Relaxed structures: Pnma BaSi2O5(100) on P42/mnm TiO2(100)

2 cells of BaSi2O5(100) on 5 of TiO2(100), with [001] along [010]; the film is strained by +0.1% and −3.5% in the plane and +1.3% along its normal. The learned potential PET-MAD placed the film on the substrate, for up to three pairs of terminations. DFT then relaxed up to 6 Å on each side of the interface, with the rest of the substrate held and the rest of the film rigid, and the same atoms of each slab alone.

The interface (12 Ba, 140 O, 24 Si and 40 Ti atoms), relaxed in r2SCAN+rVV10:
216
Lattice="0 4.5875 0 -14.787 0 0 0 0 53.76" pbc="T T F"
O -11.831 1.715 7.166
O -8.874 1.715 7.166
O -5.917 1.715 7.166
O -2.959 1.715 7.166
O -0.002 1.715 7.166
Ti -13.312 2.211 8.141
Ti -10.354 2.211 8.141
Ti -7.397 2.211 8.141
Ti -4.44 2.211 8.141
Ti -1.482 2.211 8.141
O -14.784 3.413 8.923
O -11.827 3.413 8.923
O -8.87 3.413 8.923
O -5.912 3.413 8.923
O -2.955 3.413 8.923
O -13.307 1.005 9.509
O -10.35 1.005 9.509
O -7.393 1.005 9.509
O -4.435 1.005 9.509
O -1.478 1.005 9.509
Ti -11.839 4.555 10.383
Ti -8.882 4.555 10.383
Ti -5.924 4.555 10.383
Ti -2.967 4.555 10.383
Ti -0.01 4.555 10.383
O -13.309 3.74 11.278
O -10.352 3.74 11.278
O -7.394 3.74 11.278
O -4.437 3.74 11.278
O -1.479 3.74 11.278
O -11.829 1.45 11.792
O -8.872 1.45 11.792
O -5.914 1.45 11.792
O -2.957 1.45 11.792
O 0 1.45 11.792
Ti -13.308 2.294 12.696
Ti -10.351 2.294 12.696
Ti -7.394 2.294 12.696
Ti -4.436 2.294 12.696
Ti -1.479 2.294 12.696
O -11.83 3.192 13.594
O -8.872 3.192 13.594
O -5.915 3.192 13.594
O -2.957 3.192 13.594
O 0 3.192 13.594
O -13.308 0.898 14.092
O -10.351 0.898 14.092
O -7.394 0.898 14.092
O -4.436 0.898 14.092
O -1.479 0.898 14.092
Ti -11.83 0 14.99
Ti -8.872 0 14.99
Ti -5.915 0 14.99
Ti -2.957 0 14.99
Ti 0 0 14.99
O -13.308 3.689 15.888
O -10.351 3.689 15.888
O -7.394 3.689 15.888
O -4.436 3.689 15.888
O -1.479 3.689 15.888
O -11.83 1.396 16.386
O -8.872 1.396 16.386
O -5.915 1.396 16.386
O -2.957 1.396 16.386
O 0 1.396 16.386
Ti -13.308 2.294 17.284
Ti -10.351 2.294 17.284
Ti -7.394 2.294 17.284
Ti -4.436 2.294 17.284
Ti -1.479 2.294 17.284
O -11.83 3.192 18.182
O -8.872 3.192 18.182
O -5.915 3.192 18.182
O -2.957 3.192 18.182
O 0 3.192 18.182
O -13.308 0.898 18.68
O -10.351 0.898 18.68
O -7.394 0.898 18.68
O -4.436 0.898 18.68
O -1.479 0.898 18.68
Ti -11.83 0 19.578
Ti -8.872 0 19.578
Ti -5.915 0 19.578
Ti -2.957 0 19.578
Ti 0 0 19.578
O -13.305 3.73 20.483
O -10.353 3.727 20.48
O -7.391 3.728 20.479
O -4.438 3.73 20.484
O -1.479 3.731 20.48
O -14.781 1.433 21.009
O -11.832 1.437 21.005
O -8.872 1.425 21.006
O -5.91 1.437 21.005
O -2.963 1.434 21.009
Ti -13.305 2.277 21.901
Ti -10.357 2.268 21.884
Ti -7.385 2.267 21.883
Ti -4.437 2.279 21.904
Ti -1.478 2.265 21.886
O -14.784 3.313 22.749
O -8.872 3.304 22.732
O -11.823 3.308 22.774
O -5.92 3.31 22.772
O -2.959 3.314 22.754
O -13.296 1.109 23.363
O -10.357 1.112 23.355
O -7.388 1.114 23.353
O -4.445 1.109 23.365
O -1.478 1.128 23.354
Ti -14.766 4.524 24.113
Ti -8.874 4.532 24.069
Ti -2.975 4.522 24.125
Ti -11.824 4.494 24.177
Ti -5.917 4.499 24.172
O -13.32 3.962 25.094
O -10.309 3.98 25.105
O -7.431 3.986 25.104
O -4.428 3.961 25.092
O -1.474 4 25.087
Ba -8.767 3.428 27.681
Ba -1.36 3.378 27.762
O -14.696 0.924 28.123
O -2.824 0.915 28.111
O -10.212 0.955 28.101
O -7.321 0.965 28.108
O -12.454 2.005 29.082
O -5.063 1.999 29.071
Si -3.578 1.445 29.392
Si -13.941 1.457 29.402
Si -10.953 1.485 29.389
Si -6.568 1.5 29.389
O -10.153 2.812 29.941
O -7.35 2.842 29.929
O -14.746 2.773 29.972
O -2.765 2.754 29.97
O -13.818 0.484 30.711
O -11.062 0.519 30.705
O -6.47 0.549 30.716
O -3.71 0.464 30.695
Si -10.28 3.785 31.245
Si -7.239 3.802 31.245
Si -2.889 3.759 31.25
Si -14.634 3.771 31.256
O -1.371 4.292 31.548
O -8.763 4.283 31.591
O -14.007 3.211 32.59
O -10.935 3.213 32.562
O -6.583 3.228 32.56
O -3.515 3.199 32.584
Ba -12.456 1.08 33.175
Ba -5.062 1.08 33.175
Ba -8.76 3.144 34.328
Ba -1.366 3.144 34.328
O -14.618 1.031 34.943
O -10.318 1.012 34.925
O -7.224 1.031 34.943
O -2.924 1.012 34.925
O -12.46 4.526 35.928
O -5.066 4.526 35.928
Si -10.946 0.448 36.258
Si -3.552 0.448 36.258
Si -13.971 0.451 36.263
Si -6.577 0.451 36.263
O -14.766 3.713 36.783
O -10.154 3.705 36.774
O -7.372 3.713 36.783
O -2.76 3.705 36.774
O -13.848 1.415 37.573
O -11.067 1.418 37.565
O -6.455 1.415 37.573
O -3.673 1.418 37.565
Si -14.641 2.744 38.09
Si -10.274 2.744 38.087
Si -7.247 2.744 38.09
Si -2.88 2.744 38.087
O -8.761 2.237 38.422
O -1.368 2.237 38.422
O -14.012 3.308 39.423
O -10.923 3.322 39.406
O -6.619 3.308 39.423
O -3.53 3.322 39.406
Ba -12.456 0.852 40.022
Ba -5.062 0.852 40.022
Ba -8.761 3.372 41.176
Ba -1.367 3.372 41.176
O -14.596 0.919 41.774
O -10.292 0.903 41.789
O -7.202 0.919 41.774
O -2.899 0.903 41.789
O -12.445 1.99 42.778
O -5.051 1.99 42.778
Si -13.967 1.492 43.1
Si -10.929 1.48 43.11
Si -6.574 1.492 43.1
Si -3.535 1.48 43.11
O -14.76 2.811 43.632
O -10.13 2.791 43.65
O -7.367 2.811 43.632
O -2.736 2.791 43.65
O -13.859 0.518 44.406
O -11.051 0.498 44.409
O -6.465 0.518 44.406
O -3.658 0.498 44.409
Si -14.65 3.769 44.958
Si -10.248 3.757 44.968
Si -7.257 3.769 44.958
Si -2.855 3.757 44.968
O -8.754 4.293 45.264
O -1.36 4.293 45.264
O -13.897 3.228 46.229
O -10.997 3.222 46.244
O -6.503 3.228 46.229
O -3.604 3.222 46.244
Ba -12.451 1.135 46.619
Ba -5.058 1.135 46.619

The strained slab of Pnma BaSi2O5(100) alone (12 Ba, 60 O and 24 Si atoms), relaxed in r2SCAN+rVV10:
96
Lattice="0 4.5875 0 -14.787 0 0 0 0 32" pbc="T T F"
Ba -8.757 3.438 6.574
Ba -1.363 3.437 6.574
O -10.211 0.933 6.942
O -2.818 0.932 6.942
O -14.704 0.944 6.95
O -7.311 0.945 6.95
O -12.453 2.019 7.91
O -5.059 2.019 7.91
Si -13.948 1.488 8.221
Si -10.962 1.476 8.216
Si -6.554 1.489 8.22
Si -3.568 1.475 8.216
O -14.746 2.823 8.767
O -10.152 2.802 8.77
O -7.352 2.824 8.767
O -2.758 2.8 8.771
O -13.839 0.531 9.544
O -11.079 0.51 9.532
O -6.447 0.533 9.545
O -3.687 0.508 9.531
Si -14.632 3.798 10.072
Si -10.28 3.785 10.069
Si -7.239 3.799 10.072
Si -2.886 3.784 10.069
O -8.762 4.298 10.393
O -1.368 4.299 10.392
O -13.991 3.225 11.394
O -10.921 3.212 11.39
O -6.597 3.225 11.394
O -3.526 3.211 11.391
Ba -12.456 1.091 11.998
Ba -5.062 1.091 11.998
Ba -8.759 3.155 13.151
Ba -1.366 3.155 13.151
O -10.317 1.023 13.748
O -2.924 1.023 13.748
O -14.618 1.042 13.766
O -7.224 1.042 13.766
O -12.459 4.536 14.751
O -5.066 4.536 14.751
Si -13.97 0.462 15.086
Si -10.945 0.458 15.082
Si -6.577 0.462 15.086
Si -3.552 0.458 15.082
O -14.765 3.724 15.606
O -10.153 3.716 15.597
O -7.372 3.724 15.606
O -2.76 3.716 15.597
O -13.848 1.426 16.396
O -11.066 1.429 16.388
O -6.454 1.426 16.396
O -3.673 1.429 16.388
Si -14.64 2.755 16.913
Si -10.273 2.755 16.91
Si -7.247 2.755 16.913
Si -2.88 2.755 16.91
O -8.761 2.248 17.245
O -1.367 2.248 17.245
O -14.012 3.319 18.246
O -10.923 3.333 18.229
O -6.618 3.319 18.246
O -3.529 3.333 18.229
Ba -12.455 0.863 18.845
Ba -5.061 0.863 18.845
Ba -8.76 3.383 19.999
Ba -1.367 3.383 19.999
O -14.595 0.93 20.598
O -10.292 0.914 20.613
O -7.202 0.93 20.598
O -2.898 0.914 20.613
O -12.444 2.001 21.601
O -5.051 2.001 21.601
Si -13.967 1.503 21.924
Si -10.928 1.49 21.933
Si -6.573 1.503 21.924
Si -3.535 1.49 21.933
O -14.76 2.822 22.455
O -10.13 2.802 22.473
O -7.366 2.822 22.455
O -2.736 2.802 22.473
O -13.858 0.529 23.229
O -11.051 0.509 23.232
O -6.464 0.529 23.229
O -3.657 0.509 23.232
Si -14.65 3.78 23.781
Si -10.248 3.768 23.791
Si -7.256 3.78 23.781
Si -2.854 3.768 23.791
O -8.753 4.304 24.087
O -1.36 4.304 24.087
O -13.896 3.239 25.052
O -10.997 3.233 25.067
O -6.503 3.239 25.052
O -3.603 3.233 25.067
Ba -12.451 1.146 25.442
Ba -5.058 1.146 25.442
